Relaxed structures from a DFT study of Ta on W's site in free-standing monolayer 2H-WTe2

They can include metastable forms and reference structures, such as a clean host or a free molecule. Learned potentials proposed many of the starting structures, and made any amorphous part.

A slab (TaTe72W35, charge +2, net moment 1 μB), relaxed in r2SCAN+rVV10:
108
Lattice="21.2283 0 0 -10.6142 18.3843 0 0 0 20" pbc="T T F"
Te 3.54 2.043 8.188
Te 7.079 2.044 8.199
Te 10.61 2.043 8.191
Te 14.15 2.041 8.201
Te 17.694 2.039 8.224
Te -0.002 2.082 8.173
Te -1.776 5.127 8.175
Te 1.771 5.113 8.212
Te 5.308 5.109 8.201
Te 8.845 5.107 8.194
Te 12.384 5.106 8.205
Te 15.919 5.112 8.191
Te -3.538 8.173 8.207
Te 0.002 8.176 8.199
Te 3.538 8.179 8.191
Te 7.074 8.168 8.192
Te 10.613 8.172 8.203
Te 14.151 8.171 8.189
Te -5.305 11.234 8.204
Te -1.765 11.238 8.191
Te 1.764 11.235 8.192
Te 5.305 11.229 8.199
Te 8.843 11.234 8.202
Te 12.386 11.23 8.19
Te -7.066 14.284 8.184
Te -3.532 14.297 8.196
Te -0.004 14.295 8.191
Te 3.54 14.3 8.217
Te 7.059 14.286 8.172
Te 10.614 14.303 8.219
Te -8.812 17.342 8.164
Te 8.812 17.344 8.197
Te -5.301 17.363 8.214
Te -1.763 17.359 8.192
Te 1.764 17.365 8.203
Te 5.285 17.354 8.164
Ta 0.032 0.009 10
W 3.529 0.015 10
W 7.099 0.001 10
W 10.607 0.008 10
W -1.755 3.12 10
W 1.783 3.054 10
W 5.303 3.059 10
W 8.849 3.067 10
W 12.374 3.053 10
W 15.91 3.081 10
W -0.024 6.132 10
W 3.547 6.149 10
W 7.081 6.13 10
W 10.609 6.126 10
W 14.16 6.138 10
W 17.692 6.116 10
W -1.763 9.206 10
W 1.774 9.198 10
W 5.309 9.185 10
W 8.833 9.189 10
W 12.393 9.193 10
W 15.909 9.188 10
W 3.53 12.238 10
W 10.625 12.242 10
W -3.526 12.256 10
W 0 12.257 10
W 7.068 12.269 10
W 14.145 12.256 10
W -8.805 15.314 10
W -5.308 15.299 10
W -1.763 15.319 10
W 1.748 15.32 10
W 5.336 15.343 10
W 8.791 15.281 10
W 7.006 18.346 10
W 3.553 18.373 10
Te 3.54 2.043 11.812
Te 7.079 2.044 11.802
Te 10.61 2.043 11.809
Te 14.15 2.041 11.799
Te 17.694 2.039 11.776
Te -0.002 2.082 11.827
Te -1.776 5.127 11.825
Te 1.771 5.113 11.788
Te 5.308 5.108 11.799
Te 8.845 5.107 11.806
Te 12.384 5.106 11.795
Te 15.919 5.112 11.809
Te -3.538 8.173 11.793
Te 0.002 8.176 11.801
Te 3.538 8.179 11.81
Te 7.074 8.168 11.808
Te 10.613 8.172 11.797
Te 14.151 8.171 11.812
Te -5.305 11.234 11.796
Te -1.765 11.238 11.809
Te 1.764 11.235 11.809
Te 5.305 11.229 11.801
Te 8.843 11.235 11.798
Te 12.386 11.23 11.81
Te -7.066 14.284 11.816
Te -3.533 14.297 11.804
Te -0.003 14.295 11.81
Te 3.541 14.3 11.783
Te 7.059 14.286 11.828
Te 10.614 14.303 11.781
Te -8.812 17.341 11.836
Te 8.812 17.344 11.802
Te -5.301 17.363 11.787
Te -1.763 17.359 11.809
Te 1.764 17.365 11.797
Te 5.285 17.355 11.836

A slab (TaTe72W35, charge +2, net moment 1 μB), relaxed in r2SCAN+rVV10:
108
Lattice="21.2283 0 0 -10.6142 18.3843 0 0 0 20" pbc="T T F"
Te 8.813 17.344 8.149
Te 3.534 2.041 8.221
Te 7.08 2.042 8.196
Te 10.62 2.045 8.191
Te 14.149 2.046 8.196
Te 17.69 2.043 8.191
Te 0.004 2.083 8.193
Te -1.769 5.12 8.203
Te 1.777 5.133 8.162
Te 5.309 5.111 8.195
Te 8.847 5.108 8.205
Te 12.385 5.109 8.192
Te 15.924 5.109 8.203
Te -3.537 8.179 8.186
Te 0.001 8.175 8.205
Te 3.543 8.174 8.207
Te 7.08 8.175 8.19
Te 10.617 8.172 8.193
Te 14.156 8.173 8.199
Te -5.299 11.231 8.187
Te -1.763 11.238 8.196
Te 1.771 11.241 8.189
Te 5.304 11.236 8.194
Te 8.846 11.23 8.194
Te 12.386 11.237 8.203
Te -7.063 14.291 8.197
Te -3.535 14.298 8.206
Te 0.007 14.298 8.191
Te 3.534 14.297 8.19
Te 7.077 14.292 8.207
Te 10.614 14.299 8.193
Te -8.808 17.346 8.196
Te -5.28 17.356 8.16
Te -1.764 17.366 8.205
Te 1.768 17.36 8.191
Te 5.303 17.367 8.211
W 10.626 0.008 9.999
W 14.134 0.007 10
W 17.707 0.008 10
W 1.772 3.145 9.999
W 5.318 3.072 9.999
W 8.853 3.053 9.999
W 12.381 3.071 9.999
W 15.924 3.056 10
W 19.436 3.076 10
W 0.028 6.118 9.999
W 3.527 6.114 9.999
W 7.071 6.141 9.999
W 10.624 6.133 9.999
W 14.149 6.128 9.999
W -3.538 6.153 9.999
W -5.297 9.196 9.999
W -1.778 9.196 9.999
W 1.771 9.211 9.999
W 5.321 9.197 9.999
W 8.847 9.188 9.999
W 12.383 9.19 9.999
W -7.055 12.249 9.999
W -3.538 12.246 9.999
W 7.076 12.24 9.999
W 0.008 12.259 9.999
W 3.534 12.259 9.999
W 10.607 12.261 9.999
W -5.306 15.349 9.998
W -1.753 15.315 9.999
W 1.771 15.319 9.999
W 5.293 15.309 9.999
W 8.854 15.33 10
W 12.39 15.288 9.999
W -7 18.348 9.999
W -3.555 18.38 9.998
Ta 10.571 18.363 10
Te 3.534 2.041 11.777
Te 7.08 2.042 11.801
Te 10.62 2.045 11.807
Te 14.149 2.047 11.803
Te 17.689 2.043 11.809
Te 0.005 2.083 11.807
Te -1.769 5.12 11.796
Te 1.777 5.133 11.836
Te 5.31 5.111 11.802
Te 8.847 5.108 11.792
Te 12.385 5.11 11.806
Te 15.923 5.109 11.796
Te -3.537 8.18 11.812
Te 0.001 8.175 11.793
Te 3.543 8.174 11.791
Te 7.08 8.175 11.808
Te 10.617 8.171 11.804
Te 14.156 8.173 11.799
Te -5.299 11.231 11.81
Te -1.764 11.238 11.802
Te 1.771 11.241 11.809
Te 5.304 11.235 11.804
Te 8.847 11.23 11.804
Te 12.386 11.236 11.795
Te -7.063 14.291 11.801
Te -3.535 14.298 11.791
Te 0.006 14.298 11.806
Te 3.534 14.297 11.808
Te 7.077 14.291 11.792
Te 10.614 14.299 11.806
Te -8.807 17.346 11.802
Te -5.279 17.356 11.837
Te -1.764 17.366 11.792
Te 1.767 17.36 11.807
Te 5.302 17.367 11.788
Te 8.813 17.344 11.851

A slab (TaTe72W35, charge +2, net moment 3 μB), relaxed in r2SCAN+rVV10:
108
Lattice="21.2283 0 0 -10.6142 18.3843 0 0 0 20" pbc="T T F"
Te 3.537 2.04 8.173
Te 7.075 2.044 8.204
Te 10.616 2.045 8.193
Te 14.149 2.042 8.201
Te 17.696 2.041 8.219
Te 0.005 2.09 8.209
Te -1.775 5.14 8.161
Te 1.775 5.123 8.195
Te 5.308 5.105 8.21
Te 8.848 5.11 8.201
Te 12.386 5.107 8.194
Te 15.922 5.112 8.199
Te -3.539 8.173 8.198
Te 0.004 8.175 8.21
Te 3.543 8.179 8.197
Te 7.076 8.172 8.184
Te 10.615 8.17 8.2
Te 14.153 8.17 8.194
Te -5.304 11.232 8.2
Te -1.765 11.236 8.195
Te 1.767 11.238 8.185
Te 5.304 11.229 8.195
Te 8.848 11.238 8.213
Te 12.384 11.238 8.203
Te -7.067 14.288 8.187
Te -3.535 14.3 8.204
Te 0.002 14.297 8.196
Te 3.538 14.296 8.213
Te 7.064 14.287 8.19
Te 10.617 14.305 8.174
Te -8.785 17.33 8.17
Te 8.806 17.336 8.213
Te -5.291 17.364 8.193
Te -1.762 17.364 8.196
Te 1.767 17.366 8.196
Te 5.275 17.354 8.16
W 3.579 0.023 10
W 10.617 0.006 10
W 5.281 3.043 10
W 1.818 3.09 10
W 8.852 3.063 10
W 12.378 3.067 10
W 15.914 3.072 10
W -1.779 3.158 10
W -3.524 6.126 10
W -0.017 6.114 10
W 3.535 6.143 10
W 7.082 6.146 10
W 10.623 6.126 10
W 14.151 6.132 10
W -1.775 9.199 10
W 1.78 9.211 10
W 5.32 9.188 10
W 8.834 9.179 10
W 12.388 9.192 10
W 15.919 9.187 10
W 3.53 12.236 10
W -7.072 12.263 10
W -3.532 12.252 10
W 0.007 12.253 10
W 7.059 12.259 10
W 10.624 12.292 10
W -5.316 15.323 10
W -1.761 15.324 10
W 1.759 15.327 10
W 5.317 15.345 10
W 8.842 15.262 10
W 12.391 15.273 10
W 6.988 18.349 10
Ta -10.556 18.354 10
W -3.531 18.379 10
W 3.547 18.373 10
Te 3.537 2.04 11.827
Te 7.075 2.044 11.796
Te 10.616 2.045 11.807
Te 14.149 2.042 11.799
Te 17.696 2.041 11.781
Te 0.005 2.09 11.791
Te -1.775 5.14 11.839
Te 1.775 5.123 11.805
Te 5.308 5.105 11.79
Te 8.848 5.11 11.8
Te 12.386 5.107 11.806
Te 15.922 5.112 11.802
Te -3.539 8.173 11.803
Te 0.004 8.175 11.791
Te 3.543 8.179 11.804
Te 7.076 8.172 11.817
Te 10.615 8.17 11.8
Te 14.153 8.17 11.807
Te -5.304 11.232 11.8
Te -1.765 11.236 11.805
Te 1.767 11.238 11.815
Te 5.304 11.229 11.806
Te 8.848 11.238 11.787
Te 12.384 11.238 11.798
Te -7.067 14.288 11.813
Te -3.535 14.3 11.796
Te 0.002 14.297 11.804
Te 3.538 14.296 11.787
Te 7.064 14.288 11.81
Te 10.617 14.305 11.826
Te -8.785 17.33 11.829
Te 8.806 17.336 11.787
Te -5.291 17.364 11.807
Te -1.762 17.364 11.804
Te 1.767 17.366 11.804
Te 5.276 17.354 11.84

A slab (TaTe72W35, charge +1), relaxed in r2SCAN+rVV10:
108
Lattice="21.2283 0 0 -10.6142 18.3843 0 0 0 20" pbc="T T F"
Te 3.529 2.038 8.226
Te 7.079 2.043 8.199
Te 10.621 2.043 8.197
Te 14.147 2.045 8.198
Te 17.687 2.045 8.192
Te 0.002 2.082 8.19
Te -1.771 5.119 8.209
Te 1.775 5.133 8.167
Te 5.309 5.11 8.197
Te 8.845 5.107 8.207
Te 12.384 5.111 8.196
Te 15.923 5.107 8.206
Te -3.538 8.182 8.189
Te 0.002 8.175 8.205
Te 3.54 8.172 8.21
Te 7.079 8.176 8.198
Te 10.618 8.17 8.197
Te 14.154 8.172 8.204
Te -5.298 11.23 8.189
Te -1.766 11.236 8.203
Te 1.771 11.242 8.195
Te 5.305 11.235 8.197
Te 8.844 11.229 8.197
Te 12.384 11.237 8.207
Te -7.066 14.29 8.205
Te -3.534 14.299 8.206
Te 0.008 14.298 8.195
Te 3.533 14.296 8.193
Te 7.077 14.294 8.213
Te 10.614 14.296 8.194
Te -8.811 17.346 8.193
Te 8.813 17.344 8.154
Te -5.281 17.355 8.165
Te -1.766 17.364 8.209
Te 1.768 17.361 8.196
Te 5.305 17.367 8.215
W 7.059 -0.001 10
W 10.622 0.003 10.001
W 14.136 0.006 10.001
W 17.709 0.013 10
W 1.763 3.143 9.999
W 5.316 3.071 10
W 8.852 3.054 10
W 12.384 3.073 10.001
W 15.919 3.053 10.001
W 19.437 3.07 10
W 0.026 6.123 10
W 3.53 6.113 10
W 7.07 6.139 10.001
W 10.618 6.131 10.001
W 14.15 6.125 10.001
W -3.541 6.158 10
W -5.299 9.197 10
W -1.774 9.19 10
W 1.768 9.21 10.001
W 5.313 9.197 10.001
W 8.853 9.188 10.001
W 12.381 9.192 10.001
W -7.052 12.242 10
W 7.076 12.24 10.001
W -3.542 12.252 10
W 0.006 12.26 10.001
W 3.539 12.258 10.002
W 10.601 12.259 10.001
W -5.303 15.346 9.999
W -1.754 15.312 10
W 1.772 15.321 10.001
W 5.288 15.307 10.001
W 8.861 15.329 10.001
W 12.383 15.295 10
W -7.008 18.34 9.999
Ta 10.577 18.366 9.999
Te 3.529 2.037 11.772
Te 7.078 2.043 11.801
Te 10.62 2.043 11.804
Te 14.147 2.045 11.804
Te 17.688 2.045 11.809
Te 0.003 2.081 11.809
Te -1.771 5.119 11.791
Te 1.775 5.132 11.833
Te 5.309 5.109 11.803
Te 8.845 5.106 11.794
Te 12.384 5.111 11.806
Te 15.924 5.107 11.795
Te -3.538 8.182 11.812
Te 0.002 8.174 11.796
Te 3.539 8.172 11.792
Te 7.079 8.175 11.804
Te 10.618 8.17 11.805
Te 14.155 8.172 11.798
Te -5.298 11.23 11.811
Te -1.766 11.236 11.798
Te 1.771 11.242 11.807
Te 5.305 11.235 11.806
Te 8.845 11.229 11.805
Te 12.385 11.237 11.794
Te -7.066 14.291 11.794
Te -3.535 14.3 11.794
Te 0.007 14.298 11.806
Te 3.533 14.296 11.81
Te 7.078 14.294 11.789
Te 10.615 14.297 11.806
Te -8.811 17.346 11.806
Te 8.815 17.345 11.846
Te -5.282 17.355 11.833
Te -1.767 17.364 11.792
Te 1.767 17.361 11.806
Te 5.305 17.367 11.787

A slab (TaTe72W35, charge +1), relaxed in r2SCAN+rVV10:
108
Lattice="21.2283 0 0 -10.6142 18.3843 0 0 0 20" pbc="T T F"
Te 3.549 2.04 8.191
Te 7.09 2.042 8.195
Te 10.616 2.039 8.194
Te 14.157 2.039 8.195
Te 17.707 2.033 8.228
Te 0.006 2.076 8.193
Te -1.767 5.129 8.163
Te 1.779 5.115 8.206
Te 5.312 5.103 8.206
Te 8.852 5.107 8.193
Te 12.391 5.103 8.207
Te 15.928 5.105 8.196
Te -3.532 8.168 8.209
Te 0.006 8.169 8.203
Te 3.546 8.177 8.186
Te 7.082 8.169 8.203
Te 10.619 8.166 8.193
Te 14.157 8.172 8.194
Te -5.297 11.231 8.192
Te -1.764 11.238 8.192
Te 1.774 11.233 8.203
Te 5.306 11.226 8.186
Te 8.852 11.233 8.205
Te 12.392 11.225 8.197
Te -7.072 14.291 8.215
Te -3.525 14.292 8.19
Te 0 14.294 8.192
Te 3.541 14.294 8.201
Te 7.075 14.288 8.21
Te 10.623 14.291 8.189
Te -8.806 17.341 8.151
Te 8.819 17.342 8.193
Te -5.297 17.364 8.213
Te -1.761 17.357 8.193
Te 1.774 17.36 8.209
Te 5.288 17.351 8.164
W 3.527 0.007 10
W 7.099 0.004 9.999
W 10.612 0 9.998
W 5.318 3.047 9.999
W 12.385 3.047 9.998
W -1.757 3.142 9.999
W 1.802 3.069 9.999
W 8.854 3.07 9.998
W 15.918 3.065 9.998
W -3.52 6.107 9.998
W -0.019 6.115 9.998
W 7.087 6.122 9.998
W 10.616 6.128 9.998
W 14.168 6.137 9.998
W 3.547 6.154 9.999
W -5.308 9.194 9.998
W -1.76 9.206 9.998
W 1.783 9.184 9.998
W 5.306 9.193 9.999
W 8.858 9.188 9.999
W 12.383 9.182 9.999
W -7.065 12.234 9.999
W 3.553 12.25 9.998
W 7.059 12.234 9.999
W -3.532 12.254 9.998
W -0.001 12.256 9.998
W 10.633 12.258 9.999
W -5.279 15.306 9.999
W -1.763 15.317 9.998
W 1.762 15.305 9.998
W 5.303 15.342 9.999
W 8.864 15.293 9.999
W 12.367 15.327 10
W 7.015 18.334 9.999
Ta -10.567 18.356 10
W 3.565 18.381 9.999
Te 3.549 2.041 11.807
Te 7.09 2.042 11.802
Te 10.616 2.039 11.802
Te 14.156 2.039 11.802
Te 17.706 2.033 11.771
Te 0.006 2.077 11.806
Te -1.768 5.129 11.835
Te 1.779 5.116 11.792
Te 5.313 5.104 11.792
Te 8.853 5.107 11.804
Te 12.391 5.103 11.789
Te 15.928 5.105 11.8
Te -3.532 8.168 11.788
Te 0.006 8.169 11.793
Te 3.546 8.177 11.811
Te 7.082 8.169 11.794
Te 10.619 8.165 11.804
Te 14.157 8.172 11.803
Te -5.296 11.23 11.805
Te -1.764 11.237 11.805
Te 1.774 11.233 11.793
Te 5.306 11.226 11.811
Te 8.851 11.233 11.793
Te 12.392 11.225 11.801
Te -7.071 14.291 11.784
Te -3.525 14.292 11.807
Te 0 14.293 11.805
Te 3.541 14.294 11.796
Te 7.074 14.288 11.788
Te 10.622 14.291 11.81
Te -8.805 17.341 11.849
Te 8.818 17.343 11.807
Te -5.296 17.364 11.786
Te -1.761 17.357 11.804
Te 1.774 17.36 11.787
Te 5.287 17.351 11.834

A slab (TaTe72W35, charge +1, net moment 2 μB), relaxed in r2SCAN+rVV10:
108
Lattice="21.2283 0 0 -10.6142 18.3843 0 0 0 20" pbc="T T F"
Te 3.538 2.042 8.2
Te 7.08 2.044 8.2
Te 10.615 2.045 8.193
Te 14.152 2.041 8.198
Te 17.695 2.044 8.214
Te 0.002 2.082 8.18
Te -1.772 5.123 8.183
Te 1.773 5.119 8.197
Te 5.309 5.11 8.201
Te 8.846 5.108 8.194
Te 12.385 5.108 8.204
Te 15.923 5.111 8.197
Te -3.538 8.176 8.203
Te 0.003 8.175 8.203
Te 3.54 8.177 8.193
Te 7.077 8.171 8.194
Te 10.615 8.173 8.202
Te 14.152 8.171 8.188
Te -5.302 11.233 8.201
Te -1.765 11.238 8.189
Te 1.766 11.237 8.194
Te 5.306 11.232 8.199
Te 8.843 11.236 8.198
Te 12.387 11.234 8.197
Te -7.065 14.289 8.188
Te -3.533 14.299 8.202
Te 0.001 14.297 8.193
Te 3.538 14.299 8.205
Te 7.065 14.29 8.185
Te 10.618 14.302 8.212
Te -8.811 17.344 8.173
Te 8.813 17.345 8.188
Te -5.295 17.362 8.199
Te -1.763 17.362 8.193
Te 1.766 17.365 8.201
Te 5.293 17.359 8.182
Ta 0.015 0.001 10
W 7.09 -0.001 9.999
W 10.61 0.007 9.998
W -1.766 3.107 10
W 1.78 3.084 9.999
W 5.308 3.063 9.999
W 8.852 3.068 9.998
W 12.382 3.056 9.999
W 15.913 3.072 9.999
W -3.532 6.128 9.999
W -0.008 6.127 9.999
W 3.54 6.142 9.998
W 7.083 6.132 9.998
W 10.609 6.127 9.998
W 14.159 6.139 9.999
W -1.767 9.207 9.998
W 1.776 9.2 9.998
W 5.309 9.188 9.998
W 8.839 9.195 9.998
W 12.394 9.191 9.999
W 15.91 9.188 9.998
W 3.533 12.249 9.998
W 10.616 12.247 9.999
W -7.072 12.257 9.999
W -3.525 12.251 9.998
W -0.003 12.256 9.998
W 7.071 12.261 9.998
W -8.813 15.309 10
W -5.31 15.315 9.999
W -1.759 15.322 9.998
W 1.76 15.319 9.998
W 5.315 15.328 9.998
W 8.815 15.294 10
W -7.059 18.382 9.999
W 3.543 18.379 9.999
W 7.034 18.367 10
Te 3.538 2.042 11.798
Te 7.08 2.044 11.797
Te 10.614 2.044 11.803
Te 14.152 2.041 11.8
Te 17.694 2.044 11.785
Te 0.001 2.082 11.818
Te -1.772 5.124 11.814
Te 1.773 5.12 11.8
Te 5.309 5.11 11.796
Te 8.846 5.108 11.803
Te 12.385 5.108 11.793
Te 15.922 5.111 11.801
Te -3.538 8.176 11.794
Te 0.003 8.175 11.794
Te 3.54 8.177 11.804
Te 7.077 8.171 11.802
Te 10.615 8.173 11.795
Te 14.152 8.171 11.808
Te -5.302 11.233 11.796
Te -1.765 11.238 11.808
Te 1.766 11.237 11.803
Te 5.306 11.232 11.798
Te 8.843 11.236 11.799
Te 12.387 11.233 11.8
Te -7.065 14.288 11.81
Te -3.533 14.299 11.795
Te 0.001 14.296 11.803
Te 3.538 14.299 11.792
Te 7.065 14.29 11.812
Te 10.617 14.302 11.787
Te -8.809 17.343 11.827
Te 8.813 17.344 11.812
Te -5.294 17.362 11.798
Te -1.763 17.362 11.803
Te 1.766 17.364 11.796
Te 5.292 17.358 11.816

A slab (TaTe72W35, net moment 1 μB), relaxed in r2SCAN+rVV10:
108
Lattice="21.2283 0 0 -10.6142 18.3843 0 0 0 20" pbc="T T F"
Te 3.541 2.04 8.2
Te 7.082 2.041 8.199
Te 10.614 2.041 8.199
Te 14.153 2.04 8.199
Te 17.7 2.037 8.224
Te 0.003 2.078 8.187
Te -1.77 5.125 8.178
Te 1.775 5.116 8.204
Te 5.309 5.105 8.207
Te 8.848 5.107 8.199
Te 12.387 5.105 8.207
Te 15.924 5.107 8.2
Te -3.536 8.171 8.207
Te 0.003 8.172 8.205
Te 3.542 8.176 8.194
Te 7.078 8.17 8.203
Te 10.616 8.169 8.199
Te 14.154 8.172 8.199
Te -5.3 11.233 8.198
Te -1.766 11.237 8.197
Te 1.77 11.234 8.202
Te 5.305 11.229 8.193
Te 8.848 11.235 8.206
Te 12.388 11.23 8.199
Te -7.071 14.291 8.208
Te -3.531 14.295 8.197
Te 0 14.295 8.197
Te 3.539 14.296 8.205
Te 7.071 14.29 8.204
Te 10.618 14.298 8.2
Te -8.81 17.343 8.164
Te 8.816 17.344 8.188
Te -5.298 17.363 8.208
Te -1.764 17.358 8.198
Te 1.77 17.361 8.207
Te 5.29 17.355 8.177
W 3.539 0.001 10
W 7.092 0.001 10
W 10.612 0 10
W -1.761 3.122 10
W 1.789 3.077 10
W 5.313 3.054 10
W 8.848 3.067 10
W 12.383 3.054 10
W 15.913 3.068 10
W -3.528 6.12 10
W -0.013 6.122 10
W 3.541 6.147 10
W 7.082 6.127 10
W 10.614 6.128 10
W 14.161 6.134 10
W -5.308 9.194 10
W -1.765 9.202 10
W 1.778 9.191 10
W 5.306 9.194 10
W 8.85 9.189 10
W 12.383 9.189 10
W -7.068 12.242 10
W 3.544 12.249 10
W 7.062 12.245 10
W -3.533 12.254 10
W 0 12.256 10
W 10.626 12.256 10
W -8.844 15.32 10
W -5.29 15.311 10
W -1.765 15.317 10
W 1.762 15.312 10
W 5.305 15.335 10
W 8.844 15.298 10
W 7.029 18.348 10
Ta -10.589 18.37 10
W 3.55 18.38 10
Te 3.541 2.04 11.801
Te 7.083 2.041 11.801
Te 10.614 2.041 11.801
Te 14.153 2.04 11.801
Te 17.7 2.037 11.776
Te 0.003 2.078 11.813
Te -1.77 5.125 11.822
Te 1.775 5.116 11.796
Te 5.309 5.105 11.794
Te 8.848 5.107 11.801
Te 12.387 5.105 11.793
Te 15.924 5.107 11.8
Te -3.536 8.171 11.793
Te 0.003 8.172 11.795
Te 3.542 8.176 11.806
Te 7.078 8.17 11.797
Te 10.616 8.169 11.801
Te 14.154 8.172 11.801
Te -5.3 11.233 11.802
Te -1.766 11.237 11.803
Te 1.77 11.234 11.798
Te 5.305 11.229 11.806
Te 8.848 11.235 11.794
Te 12.388 11.23 11.801
Te -7.071 14.291 11.792
Te -3.531 14.295 11.803
Te 0 14.295 11.803
Te 3.539 14.296 11.795
Te 7.071 14.29 11.796
Te 10.618 14.298 11.8
Te -8.811 17.343 11.836
Te 8.816 17.344 11.812
Te -5.298 17.363 11.792
Te -1.764 17.358 11.802
Te 1.77 17.361 11.793
Te 5.29 17.355 11.822

A slab (TaTe72W35, charge +1), relaxed in HSE06:
108
Lattice="21.1208 0 0 -10.5604 18.2912 0 0 0 20" pbc="T T F"
Te 8.761 17.252 8.134
Te 3.511 2.028 8.242
Te 7.043 2.029 8.202
Te 10.566 2.033 8.199
Te 14.07 2.035 8.199
Te 17.59 2.03 8.191
Te -0.001 2.077 8.208
Te -1.764 5.095 8.215
Te 1.765 5.116 8.151
Te 5.279 5.085 8.2
Te 8.799 5.08 8.215
Te 12.318 5.084 8.199
Te 15.839 5.081 8.214
Te -3.525 8.14 8.191
Te -0.003 8.132 8.213
Te 3.521 8.129 8.22
Te 7.043 8.134 8.199
Te 10.562 8.126 8.199
Te 14.081 8.129 8.207
Te -5.274 11.169 8.191
Te -1.758 11.179 8.207
Te 1.76 11.185 8.197
Te 5.274 11.177 8.199
Te 8.797 11.167 8.198
Te 12.32 11.177 8.215
Te -7.029 14.216 8.212
Te -3.52 14.224 8.215
Te 0.006 14.224 8.197
Te 3.513 14.222 8.194
Te 7.043 14.218 8.223
Te 10.553 14.218 8.192
Te -8.763 17.25 8.209
Te -5.248 17.262 8.15
Te -1.759 17.276 8.219
Te 1.756 17.27 8.199
Te 5.276 17.281 8.225
W 10.571 0.007 10.002
W 14.057 0.01 10.002
W 17.634 0.014 10.001
W 8.806 3.031 10.002
W 15.837 3.03 10.002
W 5.298 3.061 10.001
W 12.318 3.058 10.002
W 19.318 3.053 10.001
W 1.751 3.162 10.001
W -3.523 6.13 10.002
W 0.037 6.083 10.001
W 3.499 6.067 10.002
W 7.027 6.109 10.002
W 10.566 6.1 10.002
W 14.072 6.095 10.002
W -5.275 9.149 10.002
W -1.774 9.143 10.002
W 8.807 9.138 10.002
W 12.315 9.139 10.002
W 1.755 9.165 10.002
W 5.292 9.151 10.002
W -7.013 12.179 10.002
W -3.529 12.182 10.002
W 0.006 12.198 10.002
W 3.517 12.196 10.002
W 7.039 12.168 10.002
W 10.541 12.199 10.001
W -1.744 15.23 10.002
W 1.761 15.239 10.002
W 5.257 15.228 10.001
W 12.308 15.2 10.001
W -5.279 15.283 10.002
W 8.825 15.264 10
W -6.945 18.229 10.001
Ta 10.487 18.25 9.999
W -3.556 18.286 10.002
Te 3.51 2.027 11.759
Te 7.043 2.029 11.802
Te 10.566 2.033 11.805
Te 14.071 2.035 11.804
Te 17.591 2.03 11.811
Te -0.001 2.074 11.792
Te -1.764 5.094 11.788
Te 5.279 5.085 11.803
Te 8.798 5.08 11.789
Te 12.318 5.084 11.806
Te 15.84 5.08 11.79
Te -3.525 8.14 11.814
Te -0.002 8.132 11.791
Te 3.521 8.129 11.784
Te 7.043 8.134 11.805
Te 10.562 8.126 11.806
Te 14.08 8.129 11.798
Te -5.274 11.17 11.814
Te -1.758 11.179 11.797
Te 1.76 11.185 11.807
Te 5.275 11.177 11.805
Te 8.797 11.167 11.805
Te 12.32 11.178 11.789
Te -7.03 14.216 11.791
Te -3.52 14.224 11.789
Te 0.006 14.224 11.807
Te 3.513 14.222 11.81
Te 7.043 14.219 11.779
Te 10.553 14.219 11.809
Te -8.764 17.252 11.791
Te -1.76 17.277 11.785
Te 1.757 17.27 11.805
Te 5.277 17.281 11.778
Te 1.765 5.115 11.852
Te -5.249 17.263 11.852
Te 8.763 17.253 11.866

A slab (TaTe72W35, net moment 1 μB), relaxed in HSE06:
108
Lattice="21.1208 0 0 -10.5604 18.2912 0 0 0 20" pbc="T T F"
Te -8.758 17.25 8.149
Te 3.525 2.029 8.201
Te 7.046 2.034 8.203
Te 10.556 2.033 8.203
Te 14.077 2.03 8.204
Te 17.606 2.029 8.237
Te 0.002 2.072 8.202
Te -1.764 5.109 8.168
Te 1.763 5.094 8.208
Te 5.279 5.081 8.212
Te 8.801 5.083 8.204
Te 12.322 5.08 8.214
Te 15.841 5.086 8.204
Te -3.521 8.132 8.215
Te 0.002 8.133 8.213
Te 3.523 8.137 8.197
Te 7.04 8.13 8.208
Te 10.559 8.129 8.204
Te 14.078 8.133 8.203
Te -5.275 11.177 8.203
Te -1.759 11.182 8.201
Te 1.758 11.179 8.208
Te 5.276 11.172 8.198
Te 8.8 11.179 8.213
Te 12.323 11.173 8.203
Te -7.038 14.219 8.215
Te -3.515 14.224 8.202
Te -0.003 14.224 8.201
Te 3.519 14.224 8.214
Te 7.03 14.218 8.209
Te 10.566 14.224 8.202
Te -5.272 17.277 8.214
Te -1.757 17.272 8.203
Te 1.757 17.275 8.215
Te 5.253 17.265 8.169
Te 8.765 17.252 8.201
W 3.512 0.001 10
W 7.056 0.005 10.002
W 10.553 0.005 10.003
W 5.283 3.038 10.001
W 12.317 3.037 10.003
W -1.756 3.136 10.001
W 1.789 3.066 10
W 8.802 3.053 10.002
W 15.822 3.059 10.002
W -3.506 6.084 10.002
W -0.023 6.088 10.001
W 3.519 6.119 10.002
W 7.045 6.097 10.003
W 10.556 6.1 10.003
W 14.089 6.107 10.003
W 1.771 9.146 10.003
W 5.276 9.148 10.003
W 8.803 9.142 10.003
W 12.318 9.142 10.003
W 15.833 9.149 10.003
W -1.758 9.159 10.003
W -3.516 12.194 10.003
W -0.004 12.197 10.003
W 3.525 12.185 10.003
W 7.021 12.185 10.003
W 10.572 12.196 10.002
W 14.085 12.178 10.002
W -8.804 15.248 10.001
W -5.267 15.235 10.002
W -1.757 15.24 10.003
W 1.75 15.235 10.003
W 8.8 15.209 10.001
W 5.277 15.268 10.002
W 6.967 18.244 10.001
Ta -10.507 18.258 9.999
W 3.538 18.286 10.002
Te 3.524 2.029 11.8
Te 7.045 2.034 11.801
Te 10.556 2.033 11.803
Te 14.078 2.03 11.801
Te 17.607 2.029 11.765
Te 0.002 2.071 11.798
Te -1.764 5.108 11.835
Te 1.763 5.093 11.794
Te 5.279 5.081 11.791
Te 8.8 5.082 11.802
Te 12.322 5.08 11.791
Te 15.842 5.085 11.801
Te -3.521 8.132 11.79
Te 0.002 8.131 11.791
Te 3.523 8.136 11.807
Te 7.04 8.13 11.798
Te 10.56 8.129 11.802
Te 14.078 8.133 11.803
Te -5.276 11.178 11.802
Te -1.759 11.182 11.804
Te 1.758 11.179 11.798
Te 5.276 11.172 11.808
Te 8.8 11.179 11.792
Te 12.323 11.173 11.802
Te -7.039 14.22 11.789
Te -3.516 14.224 11.802
Te -0.003 14.224 11.804
Te 3.52 14.224 11.792
Te 7.031 14.219 11.796
Te 10.566 14.225 11.801
Te -5.274 17.278 11.788
Te -1.758 17.272 11.802
Te 1.757 17.276 11.79
Te 5.255 17.265 11.835
Te 8.767 17.253 11.8
Te -8.759 17.251 11.851
